Relaxed point defects in Lu2Hf3N6 (C2/m)

Each is one defect in a periodic cell, named by the atoms that it adds and removes. Nearby atoms may have rearranged, and its site needn't be the most stable one. Unless it was free, the lattice is the bulk crystal's, which may come from another functional.

One N vacancy (Hf24Lu16N47), relaxed in r2SCAN:
87
Lattice="11.2355 0 0 -3.7461 -9.6791 -5.3754 -3.7489 -19.3582 -21.5018" pbc="T T T"
N -3.702 -27.334 -25.401
N 1.943 -27.314 -25.389
Hf -2.833 -25.78 -24.205
Hf 2.671 -25.757 -24.089
Hf -5.564 -24.099 -24.09
N -1.777 -24.195 -23.016
N 3.837 -24.206 -23.03
N -4.753 -22.504 -22.976
N 0.87 -22.49 -22.99
Lu -0.936 -22.566 -21.51
Lu 4.654 -22.538 -21.474
Lu -3.745 -21.011 -21.493
Lu 1.86 -21 -21.508
N -2.756 -22.495 -20.027
N 2.858 -22.499 -20.021
N 0.055 -21.067 -20.023
N 5.666 -21.067 -20.029
N -2.918 -19.361 -19.996
N 2.701 -19.359 -19.992
Hf -1.898 -20.95 -18.818
Hf 3.724 -20.933 -18.797
Hf 0.915 -19.377 -18.834
Hf 6.535 -19.338 -18.837
Hf -1.87 -17.833 -18.771
Hf 3.693 -17.795 -18.797
N 4.772 -19.364 -17.636
N -0.858 -19.341 -17.65
N -3.793 -17.638 -17.638
N 1.812 -17.646 -17.607
N -1.023 -16.224 -17.636
N 4.626 -16.234 -17.597
Lu 5.598 -17.751 -16.098
Lu 0.004 -17.72 -16.12
Lu -2.819 -16.154 -16.133
Lu 2.8 -16.137 -16.126
N 3.797 -17.65 -14.652
N -1.817 -17.65 -14.65
N 0.988 -16.225 -14.651
N 6.606 -16.233 -14.652
N -1.984 -14.52 -14.615
N 3.637 -14.519 -14.615
Hf 7.471 -14.512 -13.459
Hf -0.944 -16.092 -13.435
Hf 4.674 -16.102 -13.429
Hf 1.862 -14.518 -13.444
Hf -0.955 -12.944 -13.431
Hf 4.665 -12.95 -13.434
N 0.095 -14.522 -12.263
N 5.717 -14.528 -12.25
N -2.872 -12.813 -12.231
N 2.746 -12.816 -12.229
N -0.061 -11.393 -12.23
N 5.55 -11.388 -12.232
Lu 0.938 -12.887 -10.765
Lu -1.875 -11.313 -10.767
Lu 3.742 -11.315 -10.752
Lu 6.543 -12.899 -10.744
N -0.888 -12.825 -9.276
N 4.743 -12.812 -9.257
N 1.924 -11.39 -9.279
N 7.548 -11.382 -9.269
N -1.037 -9.681 -9.246
N 4.582 -9.682 -9.249
Hf 0.023 -11.249 -8.075
Hf 5.607 -11.23 -8.066
Hf -2.803 -9.7 -8.062
Hf 2.811 -9.672 -8.061
Hf 0.001 -8.108 -8.074
Hf 5.619 -8.094 -8.077
N 1.035 -9.689 -6.893
N 6.658 -9.678 -6.873
N 3.685 -7.976 -6.859
N -1.934 -7.973 -6.849
N 0.87 -6.559 -6.844
N 6.499 -6.56 -6.849
Lu 1.884 -8.06 -5.376
Lu 7.464 -8.105 -5.416
Lu -0.879 -6.481 -5.417
Lu 4.69 -6.482 -5.368
N 2.858 -6.552 -3.896
N 5.513 -4.85 -3.856
N -0.124 -4.845 -3.863
Hf 3.705 -4.813 -2.724
Hf 0.965 -3.251 -2.711
Hf 6.56 -3.269 -2.697
N 1.806 -1.712 -1.486
N 7.433 -1.703 -1.482
